Relaxed structures: P21/c La2SiO5(100) on Pnma Sr3GeO(010)

1 cell of La2SiO5(100) on 1 of Sr3GeO(010), with [001] along [100]; the film is strained by +1.5% and −5.0% in the plane and +2.2% along its normal. The learned potential PET-MAD placed the film on the substrate, for up to three pairs of terminations. DFT then relaxed up to 6 Å on each side of the interface, with the rest of the substrate held and the rest of the film rigid, and the same atoms of each slab alone.

The interface (10 Ge, 24 La, 70 O, 12 Si and 30 Sr atoms), relaxed in r2SCAN+rVV10:
146
Lattice="7.1166 0 0 0 7.1282 0 0 0 64.8" pbc="T T F"
O 3.639 3.915 6.861
Sr 5.51 5 7.059
Sr 2.041 5.384 7.102
Sr 3.467 2.792 8.889
Sr 7.018 0.613 9.164
Ge 0.242 3.669 9.215
Ge 3.856 6.902 9.175
Sr 5.536 5.107 11.311
Sr 2.006 5.509 11.296
O 0.027 0.052 11.632
O 3.579 3.509 11.704
Sr 5.129 1.579 11.99
Sr 1.606 1.997 11.994
Ge 3.441 0.027 14.188
Ge 6.999 3.537 14.188
Sr 3.603 3.969 14.188
Sr 0.045 6.723 14.188
Sr 5.167 1.61 16.411
Sr 1.608 1.954 16.411
O 0 0 16.706
O 3.558 3.564 16.706
Sr 5.508 5.174 17
Sr 1.95 5.518 17
Sr 7.072 0.405 19.223
Sr 3.513 3.159 19.223
Ge 0.117 3.591 19.223
Ge 3.675 7.101 19.223
Sr 5.508 5.174 21.445
Sr 1.95 5.518 21.445
O 0 0 21.74
O 3.558 3.564 21.74
Sr 5.167 1.61 22.034
Sr 1.608 1.954 22.034
Ge 3.441 0.027 24.257
Ge 6.999 3.537 24.257
Sr 3.603 3.969 24.257
Sr 0.045 6.723 24.257
Sr 5.166 1.593 26.42
Sr 1.608 1.967 26.394
O 3.564 3.528 26.719
O 0.023 0.038 26.813
Sr 5.52 5.143 27.113
Sr 1.982 5.512 27.128
Ge 3.82 6.962 29.24
Sr 7.069 0.573 29.279
Sr 3.444 2.856 29.26
Ge 0.19 3.647 29.271
Sr 5.377 4.996 31.325
Sr 2.155 5.411 31.372
O 3.509 3.33 31.513
O 0.192 5.649 32.846
La 3.876 1.517 32.955
O 3.853 5.922 33.131
O 1.567 0.804 33.16
La 0.421 3.056 33.288
O 5.244 3.657 33.635
O 6.208 0.929 33.713
Si 0.357 6.992 33.746
O 2.619 3.661 34.075
Si 3.976 4.606 34.05
O 0.516 6.623 35.35
O 3.79 1.317 35.493
O 0.294 3.104 35.584
O 4.129 4.972 35.645
La 6.035 1.304 36.288
La 2.562 3.117 36.486
La 2.827 6.703 36.748
La 6.398 4.904 36.787
O 1.526 4.906 37.631
O 5.113 6.728 37.629
O 1.252 1.401 37.668
O 4.852 2.988 37.67
O 6.28 4.445 39.225
O 2.719 7.096 39.226
Si 1.459 1.023 39.252
Si 5.022 3.389 39.253
O 0.199 0.154 39.814
O 3.763 4.258 39.818
La 1.374 4.994 40.065
La 4.93 6.547 40.068
O 5.243 2.148 40.246
O 1.679 2.264 40.244
O 3.098 5.715 41.9
O 6.663 5.83 41.901
La 6.971 1.429 42.078
La 3.408 2.984 42.08
O 4.582 0.692 42.33
O 1.027 3.721 42.33
O 2.065 0.885 42.923
O 5.624 3.53 42.915
Si 6.882 4.589 42.893
Si 3.322 6.954 42.895
O 6.813 1.315 44.52
O 3.255 3.1 44.517
O 7.079 4.955 44.483
O 3.521 6.585 44.484
La 1.96 1.31 45.388
La 5.519 3.103 45.381
La 2.272 4.873 45.747
La 5.829 6.668 45.746
O 4.27 1.393 46.649
O 0.71 3.021 46.649
O 4.536 4.879 46.611
O 0.978 6.662 46.615
Si 4.466 1.023 48.238
Si 0.911 3.389 48.239
O 2.17 4.445 48.212
O 5.725 7.096 48.212
O 3.206 0.154 48.8
O 6.769 4.258 48.804
La 4.38 4.994 49.051
La 0.82 6.547 49.054
O 1.133 2.148 49.232
O 4.685 2.264 49.23
O 6.104 5.715 50.886
O 2.553 5.83 50.888
La 2.861 1.429 51.065
La 6.415 2.984 51.067
O 0.472 0.692 51.316
O 4.033 3.721 51.316
O 5.072 0.885 51.909
O 1.514 3.53 51.901
Si 2.772 4.589 51.879
Si 6.328 6.954 51.881
O 2.69 1.281 53.491
O 6.248 3.128 53.489
O 2.954 4.985 53.455
O 6.512 6.554 53.456
La 4.949 1.367 54.36
La 1.392 3.047 54.353
La 5.245 4.878 54.749
La 1.686 6.663 54.749
O 0.066 1.25 55.623
O 3.624 3.165 55.621
O 0.451 4.804 55.597
O 4.009 6.732 55.598
O 5.2 4.44 57.211
O 1.64 7.097 57.21
Si 0.309 0.959 57.262
Si 3.867 3.452 57.26
O 2.756 4.487 57.865
La 0.405 4.702 57.878
La 3.962 6.838 57.881
O 6.312 7.053 57.864
O 4.054 2.03 57.958
O 0.496 2.38 57.963

The strained slab of P21/c La2SiO5(100) alone (24 La, 60 O and 12 Si atoms), relaxed in r2SCAN+rVV10:
96
Lattice="7.1166 0 0 0 7.1282 0 0 0 38.4" pbc="T T F"
O 0.199 5.565 6.78
O 3.757 5.938 6.78
O 1.48 0.902 6.875
La 3.835 1.117 6.901
La 0.276 3.258 6.902
O 5.038 3.473 6.873
O 6.157 0.856 7.533
O 2.598 3.52 7.533
Si 3.932 4.516 7.487
Si 0.373 6.988 7.488
O 4.176 4.8 9.126
O 0.616 6.703 9.127
O 3.794 1.227 9.179
O 0.235 3.148 9.179
La 6.109 1.295 10.006
La 2.551 3.08 10.005
La 6.399 4.905 10.412
La 2.841 6.599 10.412
O 1.281 1.397 11.302
O 4.84 2.979 11.303
O 1.55 4.824 11.262
O 5.106 6.679 11.263
Si 1.466 1.005 12.885
Si 5.028 3.371 12.886
O 6.287 4.427 12.859
O 2.725 7.078 12.859
O 0.206 0.136 13.447
O 3.77 4.24 13.451
La 1.381 4.976 13.698
La 4.937 6.529 13.701
O 5.25 2.13 13.879
O 1.685 2.246 13.877
O 3.104 5.697 15.533
O 6.67 5.812 15.535
La 6.978 1.411 15.712
La 3.415 2.966 15.714
O 4.589 0.674 15.963
O 1.033 3.703 15.963
O 5.631 3.512 16.548
Si 6.889 4.571 16.526
Si 3.328 6.936 16.528
O 2.072 0.867 16.556
O 7.086 4.937 18.116
O 3.527 6.567 18.118
O 6.82 1.296 18.153
O 3.261 3.081 18.15
La 1.966 1.292 19.021
La 5.525 3.085 19.014
La 2.278 4.855 19.381
La 5.836 6.65 19.38
O 4.543 4.861 20.244
O 0.984 6.644 20.248
O 4.276 1.375 20.282
O 0.717 3.003 20.283
O 2.176 4.427 21.845
O 5.732 7.078 21.845
Si 4.472 1.005 21.871
Si 0.918 3.371 21.872
O 3.212 0.136 22.434
O 6.776 4.24 22.438
La 4.387 4.976 22.685
La 0.826 6.529 22.687
O 1.139 2.13 22.865
O 4.692 2.246 22.864
O 6.111 5.697 24.52
O 2.559 5.812 24.521
La 2.867 1.411 24.698
La 6.421 2.966 24.7
O 0.478 0.674 24.949
O 4.04 3.703 24.949
O 5.078 0.867 25.543
O 1.521 3.512 25.535
Si 2.779 4.571 25.512
Si 6.335 6.936 25.514
O 2.697 1.263 27.124
O 6.255 3.11 27.122
O 2.96 4.967 27.088
O 6.519 6.536 27.089
La 4.956 1.349 27.993
La 1.399 3.029 27.987
La 5.251 4.86 28.383
La 1.692 6.645 28.382
O 0.458 4.786 29.231
O 4.016 6.714 29.232
O 0.073 1.232 29.256
O 3.63 3.147 29.254
O 5.207 4.421 30.844
O 1.647 7.079 30.843
Si 0.316 0.941 30.895
Si 3.874 3.434 30.893
O 2.763 4.469 31.498
La 0.411 4.684 31.511
La 3.968 6.82 31.514
O 6.319 7.035 31.497
O 4.061 2.012 31.591
O 0.502 2.361 31.596
